Relaxed surfaces of Hf2Ge (I4/mcm)

Miller indices refer to the conventional cell with roughly a = 6.5 Å, c = 5.2 Å. A slab's termination, or an adsorbate's site, needn't be the most stable one. Unless it was free, the lattice is the bulk crystal's, which may come from another functional.

A (101) slab (8 Ge and 16 Hf atoms), relaxed in PBEsol:
24
Lattice="5.3246 0 0 1.2946 5.1649 0 0 0 30.1151" pbc="T T F"
Ge 0.668 0.505 7.696
Hf 4.577 4.824 7.675
Hf 2.02 2.858 8.372
Hf 4.59 2.277 9.508
Ge 6.034 4.68 9.95
Hf 2.061 0.292 10.292
Hf 2.017 2.864 11.607
Ge 4.69 3.647 11.971
Hf 4.786 0.872 12.385
Hf 1.977 0.248 13.643
Ge 3.382 2.64 14.038
Hf 6.045 3.427 14.423
Hf 4.751 0.842 15.693
Ge 2.089 1.629 16.077
Hf 3.494 4.021 16.472
Hf 6.01 3.397 17.73
Ge 0.781 0.622 18.144
Hf 3.454 1.405 18.508
Hf 3.41 3.976 19.823
Ge 6.056 4.754 20.165
Hf 0.881 1.992 20.607
Hf 3.451 1.411 21.743
Ge 4.803 3.764 22.419
Hf 2.188 4.61 22.44

A (112) slab (10 Ge and 20 Hf atoms), relaxed in PBEsol:
30
Lattice="5.3246 0 0 0 9.2647 0 0 0 25.5568" pbc="T T F"
Hf 2.031 2.316 7.789
Ge 0.667 4.646 7.968
Ge 0.667 9.252 7.968
Hf 3.321 5.404 8.328
Hf 3.321 8.493 8.328
Hf 4.646 2.316 8.999
Hf 0.743 6.949 9.59
Hf 2.051 0.867 10.475
Hf 2.051 3.765 10.475
Ge 4.739 4.647 10.513
Ge 4.739 9.25 10.513
Hf 3.244 6.949 11.142
Hf 4.776 2.316 12.078
Ge 3.383 4.654 12.778
Hf 0.72 5.522 12.778
Hf 0.72 8.375 12.778
Ge 3.383 9.243 12.778
Hf 1.99 2.316 13.479
Hf 3.521 6.949 14.415
Ge 2.027 4.647 15.044
Ge 2.027 9.25 15.044
Hf 4.715 0.867 15.082
Hf 4.715 3.765 15.082
Hf 0.698 6.949 15.967
Hf 2.12 2.316 16.557
Hf 3.444 5.404 17.229
Hf 3.444 8.493 17.229
Ge 0.774 4.646 17.589
Ge 0.774 9.252 17.589
Hf 4.734 2.316 17.768

A (211) slab (10 Ge and 20 Hf atoms), relaxed in PBEsol:
30
Lattice="5.3246 0 0 1.4409 8.2713 0 0 0 26.5131" pbc="T T F"
Ge 2.248 7.22 7.408
Hf 4.75 3.646 7.902
Hf 2.014 1.471 8.134
Hf 4.778 6.817 8.273
Ge 4.707 0.903 8.609
Hf 2.021 4.753 8.59
Ge 3.391 2.82 10.097
Hf 2.206 7.35 10.302
Hf 4.766 5.207 10.638
Hf 0.716 2.35 10.75
Hf 3.289 0.226 11.048
Ge 2.103 4.726 11.362
Ge 6.119 6.625 12.627
Hf 3.498 2.847 12.875
Hf 0.727 0.727 13.152
Hf 3.449 6.14 13.361
Hf 6.004 4.02 13.638
Ge 3.382 0.242 13.886
Ge 2.074 2.141 15.151
Hf 6.213 6.641 15.465
Hf 3.461 4.517 15.763
Hf 4.735 1.66 15.875
Hf 3.411 7.788 16.211
Ge 0.785 4.047 16.416
Hf 2.155 2.114 17.923
Ge 4.795 5.964 17.904
Hf 4.723 0.05 18.24
Hf 2.162 5.396 18.379
Hf 4.751 3.221 18.611
Ge 3.37 7.918 19.105

A (001) slab (10 Ge and 20 Hf atoms), relaxed in PBEsol with the first 12 atoms held:
30
Lattice="6.5511 0 0 0 6.5511 0 0 0 26.8146" pbc="T T F"
Hf 2.257 1.018 11.438
Hf 5.533 2.257 11.438
Hf 1.018 4.294 11.438
Hf 4.294 5.533 11.438
Ge 0 0 12.751
Ge 3.276 3.276 12.751
Hf 4.294 1.018 14.064
Hf 1.018 2.257 14.064
Hf 5.533 4.294 14.064
Hf 2.257 5.533 14.064
Ge 0 0 15.376
Ge 3.276 3.276 15.376
Ge 0 0 7.582
Ge 3.276 3.276 7.582
Hf 4.343 1.068 8.847
Hf 1.068 2.208 8.847
Hf 5.483 4.343 8.847
Hf 2.208 5.483 8.847
Ge 0 0 10.124
Ge 3.276 3.276 10.124
Hf 2.25 1.025 16.725
Hf 5.526 2.25 16.725
Hf 1.025 4.301 16.725
Hf 4.301 5.526 16.725
Ge 0 0 18.118
Ge 3.276 3.276 18.118
Hf 4.298 1.023 19.199
Hf 1.023 2.253 19.199
Hf 5.528 4.298 19.199
Hf 2.253 5.528 19.199

A (332) slab (16 Ge and 32 Hf atoms), relaxed in PBEsol:
48
Lattice="9.1377 0 0 0 9.2647 0 0 0 24.496" pbc="T T F"
Ge 8.092 4.675 7.452
Ge 8.092 9.222 7.452
Hf 6.412 6.949 7.62
Hf 3.248 5.553 7.773
Hf 0.37 6.949 7.838
Hf 3.248 8.344 7.773
Ge 5.699 0.069 8.759
Ge 5.699 4.563 8.759
Hf 3.974 2.316 8.894
Hf 7.311 2.316 8.894
Hf 1.094 0.796 8.963
Hf 1.094 3.837 8.963
Hf 7.964 5.507 10.215
Hf 1.863 6.949 10.241
Hf 7.964 8.39 10.215
Ge 3.427 4.633 10.319
Hf 4.977 6.949 10.283
Ge 3.427 9.264 10.319
Hf 8.694 2.316 11.449
Hf 5.717 0.892 11.513
Hf 5.717 3.74 11.513
Ge 1.135 0 11.625
Ge 1.135 4.633 11.625
Hf 2.707 2.316 11.682
Hf 6.43 6.949 12.814
Ge 8.003 0 12.871
Ge 8.003 4.632 12.871
Hf 3.421 5.525 12.983
Hf 0.444 6.949 13.047
Hf 3.421 8.372 12.983
Ge 5.71 0.001 14.177
Hf 4.161 2.316 14.213
Ge 5.71 4.631 14.177
Hf 1.174 0.875 14.281
Hf 7.275 2.316 14.255
Hf 1.174 3.758 14.281
Hf 8.044 5.428 15.533
Hf 8.044 8.469 15.533
Hf 1.827 6.949 15.602
Hf 5.164 6.949 15.602
Ge 3.439 4.702 15.737
Ge 3.439 9.195 15.737
Hf 5.89 0.92 16.723
Hf 8.768 2.316 16.658
Hf 5.89 3.712 16.723
Hf 2.726 2.316 16.876
Ge 1.046 0.043 17.044
Ge 1.046 4.589 17.044

A (312) slab (14 Ge and 28 Hf atoms), relaxed in PBEsol:
42
Lattice="5.3246 0 0 0.1464 13.0119 0 0 0 25.9881" pbc="T T F"
Hf 3.338 3.232 7.674
Hf 0.783 5.254 7.809
Ge 0.697 2.429 7.964
Ge 3.542 8.881 8.005
Hf 3.37 6.224 8.682
Hf 0.747 8.338 8.779
Hf 4.739 11.209 9.196
Hf 2.012 0.427 9.345
Ge 2.113 10.594 9.541
Ge 4.752 4.066 9.819
Hf 4.578 1.328 10.224
Hf 2.074 3.464 10.346
Hf 0.76 6.311 10.785
Hf 3.51 8.48 10.87
Ge 3.429 5.701 11.396
Ge 0.793 12.177 11.382
Hf 0.711 9.454 11.805
Hf 3.437 11.587 11.95
Hf 2.008 1.403 12.367
Hf 4.789 3.549 12.52
Ge 4.666 0.779 12.978
Ge 2.099 7.331 13.011
Hf 1.976 4.561 13.468
Hf 4.758 6.707 13.621
Hf 3.475 9.535 14.038
Hf 0.876 11.667 14.183
Ge 3.337 2.409 14.592
Ge 0.794 8.945 14.606
Hf 3.402 12.642 15.118
Hf 0.681 1.799 15.203
Hf 4.691 4.645 15.642
Hf 2.188 6.782 15.764
Ge 2.013 4.044 16.169
Ge 4.799 10.527 16.447
Hf 4.754 7.683 16.643
Hf 2.173 9.912 16.792
Hf 0.84 12.783 17.209
Hf 3.396 1.886 17.306
Ge 0.744 5.68 18.024
Ge 3.37 12.241 17.983
Hf 0.658 2.856 18.179
Hf 3.428 4.878 18.314

A (111) slab (24 Ge and 48 Hf atoms), relaxed in PBEsol:
72
Lattice="9.2647 0 0 0 14.0045 0 0 0 25.4214" pbc="T T F"
Hf 5.529 1.602 7.768
Hf 8.368 1.602 7.768
Ge 4.673 5.821 8.184
Ge 9.224 5.821 8.184
Ge 4.654 12.984 8.189
Ge 9.243 12.984 8.189
Hf 6.949 4.363 8.29
Hf 2.316 11.665 8.424
Hf 6.949 7.436 8.615
Hf 2.316 0.624 8.7
Hf 0.806 3.459 9.303
Hf 3.826 3.459 9.303
Hf 5.47 10.551 9.317
Hf 8.427 10.551 9.317
Hf 2.316 6.325 9.749
Hf 6.949 13.401 9.751
Ge 0.066 7.939 9.852
Ge 4.566 7.939 9.852
Ge 0.006 0.919 10.224
Ge 4.627 0.919 10.224
Hf 6.949 2.463 10.401
Hf 2.316 9.554 10.421
Hf 5.517 5.463 10.923
Hf 8.381 5.463 10.923
Hf 0.874 12.43 10.971
Hf 3.759 12.43 10.971
Hf 6.949 8.392 11.48
Hf 2.316 1.391 11.716
Ge 4.637 2.922 11.893
Ge 9.26 2.922 11.893
Ge 4.652 9.931 11.859
Ge 9.245 9.931 11.859
Hf 2.316 4.511 12.011
Hf 6.949 11.532 12.013
Hf 0.888 7.424 12.572
Hf 3.745 7.424 12.572
Hf 5.52 0.452 12.849
Hf 8.377 0.452 12.849
Hf 6.949 3.365 13.41
Hf 2.316 10.348 13.408
Ge 0.005 4.954 13.528
Ge 4.628 4.954 13.528
Ge 0.019 11.948 13.562
Ge 4.613 11.948 13.562
Hf 6.949 6.485 13.705
Hf 2.316 13.488 13.942
Hf 0.884 2.412 14.498
Hf 3.748 2.412 14.498
Hf 5.506 9.449 14.45
Hf 8.391 9.449 14.45
Hf 2.316 5.413 15.02
Hf 6.949 12.326 15.001
Ge 4.638 6.956 15.197
Ge 9.259 6.956 15.197
Ge 4.699 13.94 15.569
Ge 9.198 13.94 15.569
Hf 6.949 1.55 15.672
Hf 2.316 8.479 15.67
Hf 5.439 4.417 16.118
Hf 8.458 4.417 16.118
Hf 0.837 11.328 16.105
Hf 3.795 11.328 16.105
Hf 6.949 7.252 16.722
Hf 2.316 0.44 16.806
Hf 6.949 10.215 16.998
Hf 2.316 3.512 17.131
Ge 0.04 2.055 17.237
Ge 4.592 2.055 17.237
Ge 0.022 8.896 17.233
Ge 4.61 8.896 17.233
Hf 0.897 6.274 17.653
Hf 3.736 6.274 17.653

A (110) slab (6 Ge and 12 Hf atoms), relaxed in PBEsol with the first 6 atoms held:
18
Lattice="5.251 0 0 2.6255 4.6324 0 0 0 27.4568" pbc="T T F"
Hf 2.625 0.876 12.132
Hf 2.625 3.756 12.132
Hf 5.251 2.316 13.573
Ge 1.313 0 14.449
Ge 3.938 0 14.449
Hf 2.625 2.316 15.324
Hf 5.251 0.884 7.6
Hf 5.251 3.748 7.6
Hf 2.625 2.316 8.775
Ge 1.313 0 9.833
Ge 3.938 0 9.833
Hf 5.251 2.316 10.653
Hf 5.251 0.868 16.784
Hf 5.251 3.764 16.784
Hf 2.625 2.316 18.187
Ge 1.313 0 19.164
Ge 3.938 0 19.164
Hf 5.251 2.316 19.662

A (103) slab (14 Ge and 28 Hf atoms), relaxed in PBEsol with the first 15 atoms held:
42
Lattice="6.5511 0 0 -3.2756 10.1714 0 0 0 26.6772" pbc="T T F"
Hf -1.018 9.187 11.568
Ge 3.276 3.503 11.728
Hf 2.257 7.991 11.887
Hf 4.294 6.023 12.413
Ge 0 0.339 12.573
Hf 1.018 4.826 12.733
Hf 5.533 2.858 13.259
Ge 0 7.346 13.419
Hf 2.257 1.662 13.578
Hf 1.018 9.865 14.104
Ge 3.276 4.181 14.264
Hf -2.257 8.668 14.424
Hf 2.257 6.701 14.95
Ge 0 1.017 15.11
Hf -1.018 5.504 15.269
Ge 3.287 9.231 7.555
Hf 0.949 3.498 7.953
Hf 5.527 1.461 8.345
Ge 0.012 6.038 8.295
Hf 2.216 0.398 8.648
Ge 3.321 2.897 8.966
Hf 1.063 8.471 9.066
Hf -2.183 7.385 9.33
Hf 2.234 5.335 9.946
Hf -1.062 4.17 10.136
Ge 3.279 9.802 10.057
Hf 1.006 2.195 10.7
Ge 0.001 6.652 10.868
Hf 4.292 0.988 11.012
Hf 1.017 3.528 15.816
Ge 0.006 8.051 15.955
Hf 4.281 2.335 16.13
Hf 2.214 0.345 16.706
Ge 3.281 4.919 16.875
Hf 2.239 9.356 16.889
Hf -2.178 7.33 17.424
Hf 0.995 6.152 17.693
Ge 0.052 1.608 17.862
Hf -1.04 4.096 18.181
Hf 2.23 3.086 18.483
Ge 0.022 8.624 18.558
Hf 4.212 1.063 18.881

A (321) slab (12 Ge and 24 Hf atoms), relaxed in PBEsol with the first 15 atoms held:
36
Lattice="5.3246 0 0 -1.1482 12.3243 0 0 0 25.1401" pbc="T T F"
Hf 2.015 2.47 10.725
Ge 3.383 4.916 10.772
Hf 0.908 11.479 10.934
Hf 4.563 0.47 11.468
Ge 2.088 7.033 11.63
Hf 3.456 9.479 11.677
Hf -0.574 6.704 12.442
Ge 0.794 9.149 12.489
Hf 4.792 3.387 12.651
Hf 1.973 4.704 13.185
Ge -0.501 11.266 13.347
Hf 2.015 1.388 13.394
Ge 4.677 1.058 14.206
Hf 2.161 10.937 14.159
Hf 2.203 7.621 14.368
Hf 0.706 3.057 7.712
Hf 3.28 4.206 8.148
Ge 0.971 10.805 8.115
Hf 3.31 1.119 8.29
Ge 0.671 0.596 8.946
Hf 3.496 10.555 9.039
Hf 3.486 7.318 9.292
Hf 0.713 5.304 9.825
Hf 0.733 8.634 9.765
Ge 4.695 2.784 10.004
Hf -0.641 8.938 14.901
Ge 3.428 3.19 15.149
Hf 4.753 5.651 15.14
Hf 0.786 2.745 15.819
Ge 2.072 5.264 16.019
Hf -0.424 11.846 16.039
Hf 3.319 0.714 16.502
Hf 2.059 9.886 16.795
Ge 0.735 7.458 16.891
Hf 3.42 7.3 17.344
Ge -0.698 9.73 17.714

A (321) slab (24 Ge and 48 Hf atoms), relaxed in PBEsol:
72
Lattice="5.3246 0 0 -2.2964 24.6487 0 0 0 25.8363" pbc="T T F"
Hf 0.675 3.124 7.836
Ge 1.031 10.564 8.123
Ge -0.182 23.178 8.128
Hf 3.248 4.251 8.32
Hf 3.316 1.174 8.373
Hf 2.25 13.013 8.388
Ge -0.384 12.855 8.823
Ge 0.676 0.638 8.985
Hf 2.345 22.928 9.049
Hf 3.591 10.434 9.064
Hf 2.285 19.781 9.282
Hf 3.488 7.238 9.452
Ge 3.554 15.149 9.608
Hf -0.437 20.98 9.76
Hf 0.746 8.509 9.872
Hf -0.499 17.722 9.907
Hf 0.702 5.285 9.994
Ge 4.682 2.804 10.15
Hf 0.87 14.76 10.527
Ge 2.174 17.252 10.499
Hf 1.996 2.476 10.809
Hf 0.975 11.422 10.886
Ge 3.369 4.889 10.986
Hf -0.229 23.835 10.952
Hf 3.472 12.791 11.289
Hf 4.585 0.445 11.48
Ge 0.921 19.382 11.604
Hf 3.484 9.395 11.738
Hf 2.31 21.814 11.68
Ge 2.068 6.975 11.809
Hf -1.751 19.031 12.329
Hf 3.61 15.741 12.413
Ge -0.363 21.474 12.491
Hf -0.583 6.692 12.58
Ge 0.81 9.132 12.575
Hf 4.806 3.392 12.856
Hf 0.811 17.023 12.98
Ge -0.518 11.283 13.261
Hf 0.876 13.723 13.256
Ge -1.641 23.59 13.345
Hf 2.007 4.674 13.423
Hf 2.044 1.385 13.507
Ge 3.549 13.44 14.027
Hf 2.134 11.02 14.098
Ge 4.696 1.033 14.232
Hf 1.011 23.25 14.156
Hf 1.032 19.97 14.356
Hf 2.145 7.625 14.548
Hf -0.682 8.994 14.95
Ge 2.249 15.526 14.851
Hf -1.775 21.229 14.884
Hf 3.621 17.939 15.027
Ge 3.443 3.164 15.337
Hf 4.748 5.655 15.309
Ge 0.935 17.611 15.686
Hf -0.409 15.131 15.842
Hf 0.792 2.693 15.929
Hf -0.453 11.907 15.965
Hf -1.566 24.084 16.076
Ge 2.064 5.266 16.228
Hf 2.129 13.177 16.384
Hf 3.333 0.635 16.554
Hf 2.027 9.981 16.772
Hf 0.976 22.136 16.787
Ge -0.383 19.778 16.851
Ge 0.677 7.56 17.013
Hf 3.367 7.402 17.448
Hf 2.369 16.165 17.516
Hf 2.301 19.242 17.463
Ge -0.738 9.852 17.713
Ge -1.822 21.886 17.708
Hf -0.382 17.292 18
